Relaxed structures: Pnnm FeAs2(101) on Pnnm FeSe2(101)

1 cell of FeAs2(101) on 1 of FeSe2(101), with [010] along [010]; the film is strained by −0.2% and −3.5% in the plane and +0.6% along its normal. The learned potential PET-MAD placed the film on the substrate, for up to three pairs of terminations. DFT then relaxed up to 6 Å on each side of the interface, with the rest of the substrate held and the rest of the film rigid, and the same atoms of each slab alone.

The interface (36 As, 34 Fe and 32 Se atoms), relaxed in r2SCAN+rVV10:
102
Lattice="5.745 0 0 0 5.9593 0 0 0 57.6" pbc="T T F"
Se 2.106 2.134 6.834
Se 0.755 5.115 6.832
Fe 2.791 0.012 7.557
Fe 0.078 2.991 7.556
Se 4.98 0.79 7.932
Se 3.631 3.77 7.93
Se 2.111 0.094 9.682
Se 0.758 3.074 9.681
Fe 0.002 0.926 10.243
Fe 2.87 3.907 10.242
Se 3.629 1.742 10.856
Se 4.986 4.72 10.856
Se 0.75 0.949 12.49
Se 2.122 3.929 12.49
Fe 2.873 1.764 13.101
Fe 0 4.744 13.101
Se 4.995 2.579 13.711
Se 3.623 5.559 13.711
Se 2.122 1.788 15.349
Se 0.75 4.768 15.349
Fe 0 2.603 15.96
Fe 2.873 5.583 15.96
Se 4.995 0.439 16.57
Se 3.623 3.418 16.57
Se 0.75 2.627 18.208
Se 2.122 5.607 18.208
Fe 0 0.463 18.819
Fe 2.873 3.442 18.819
Se 3.623 1.278 19.429
Se 4.995 4.257 19.429
Se 0.75 0.487 21.068
Se 2.122 3.466 21.068
Fe 2.873 1.302 21.678
Fe 0 4.281 21.678
Se 4.995 2.117 22.288
Se 3.623 5.096 22.288
Se 2.121 1.315 23.922
Se 0.751 4.295 23.922
Fe 0 2.13 24.538
Fe 2.873 5.11 24.537
Se 3.621 2.949 25.141
Se 4.996 5.929 25.141
Se 0.77 2.158 26.783
Se 2.103 5.137 26.783
Fe 2.877 2.957 27.403
Fe 5.74 5.937 27.403
Se 3.655 0.834 27.98
Se 4.962 3.814 27.981
As 0.792 0.413 29.617
As 2.08 3.393 29.617
Fe 2.89 1.18 30.117
Fe 5.728 4.16 30.117
As 4.982 2.02 30.595
As 3.636 5 30.595
As 2.094 2.003 32.172
As 0.779 4.983 32.173
Fe 0.002 2.828 32.644
Fe 2.872 5.808 32.645
As 4.959 0.673 33.104
As 3.659 3.654 33.103
As 2.089 0.642 34.706
As 0.787 3.615 34.707
Fe 0.001 1.463 35.166
Fe 2.874 4.444 35.168
As 3.662 2.298 35.619
As 4.962 5.269 35.621
As 0.787 2.245 37.234
As 2.089 5.231 37.234
Fe 0.001 0.093 37.694
Fe 2.874 3.074 37.696
As 3.662 0.928 38.147
As 4.962 3.899 38.149
As 0.787 0.875 39.762
As 2.089 3.862 39.762
Fe 2.874 1.704 40.224
Fe 0.001 4.682 40.222
As 4.962 2.529 40.677
As 3.662 5.517 40.675
As 2.089 2.492 42.29
As 0.787 5.465 42.29
Fe 2.874 0.334 42.752
Fe 0.001 3.312 42.75
As 4.962 1.159 43.205
As 3.662 4.147 43.203
As 2.089 1.122 44.818
As 0.787 4.095 44.818
Fe 0.001 1.942 45.278
Fe 2.874 4.923 45.28
As 3.662 2.777 45.73
As 4.962 5.748 45.733
As 0.796 2.697 47.363
As 2.082 5.679 47.364
Fe 0.012 0.58 47.773
Fe 2.867 3.561 47.773
As 3.663 1.407 48.228
As 4.963 4.382 48.23
As 0.802 1.267 50.072
As 2.079 4.247 50.071
Fe 2.926 2.132 50.24
Fe 5.703 5.112 50.24
As 3.698 0.047 50.703
As 4.931 3.023 50.702

The strained slab of Pnnm FeAs2(101) alone (36 As and 18 Fe atoms), relaxed in r2SCAN+rVV10:
54
Lattice="5.745 0 0 0 5.9593 0 0 0 34.56" pbc="T T F"
As 0.817 0.072 6.761
As 2.069 3.052 6.758
Fe 2.815 0.966 7.27
Fe 0.07 3.945 7.271
As 4.954 1.824 7.509
As 3.676 4.803 7.507
As 2.09 1.722 9.267
As 0.794 4.701 9.269
Fe 5.738 2.534 9.706
Fe 2.891 5.514 9.707
As 4.963 0.41 10.148
As 3.666 3.391 10.146
As 2.094 0.363 11.768
As 0.792 3.336 11.768
Fe 0.006 1.183 12.228
Fe 2.879 4.164 12.229
As 3.667 2.019 12.68
As 4.966 4.99 12.683
As 0.792 1.966 14.296
As 2.094 4.952 14.295
Fe 2.879 2.795 14.757
Fe 0.006 5.773 14.756
As 3.667 0.649 15.208
As 4.966 3.62 15.211
As 0.792 0.596 16.824
As 2.094 3.582 16.823
Fe 2.879 1.425 17.285
Fe 0.006 4.403 17.284
As 4.966 2.25 17.739
As 3.667 5.238 17.736
As 2.094 2.212 19.351
As 0.792 5.185 19.352
Fe 2.879 0.054 19.813
Fe 0.006 3.033 19.812
As 4.966 0.88 20.267
As 3.667 3.868 20.264
As 2.094 0.842 21.879
As 0.792 3.815 21.88
Fe 0.006 1.663 22.339
Fe 2.879 4.644 22.341
As 3.667 2.498 22.792
As 4.966 5.469 22.794
As 0.801 2.418 24.424
As 2.087 5.4 24.426
Fe 0.017 0.301 24.835
Fe 2.872 3.282 24.835
As 3.668 1.128 25.29
As 4.968 4.103 25.292
As 0.807 0.988 27.133
As 2.084 3.968 27.133
Fe 2.931 1.853 27.302
Fe 5.708 4.833 27.302
As 4.936 2.744 27.763
As 3.703 5.727 27.764
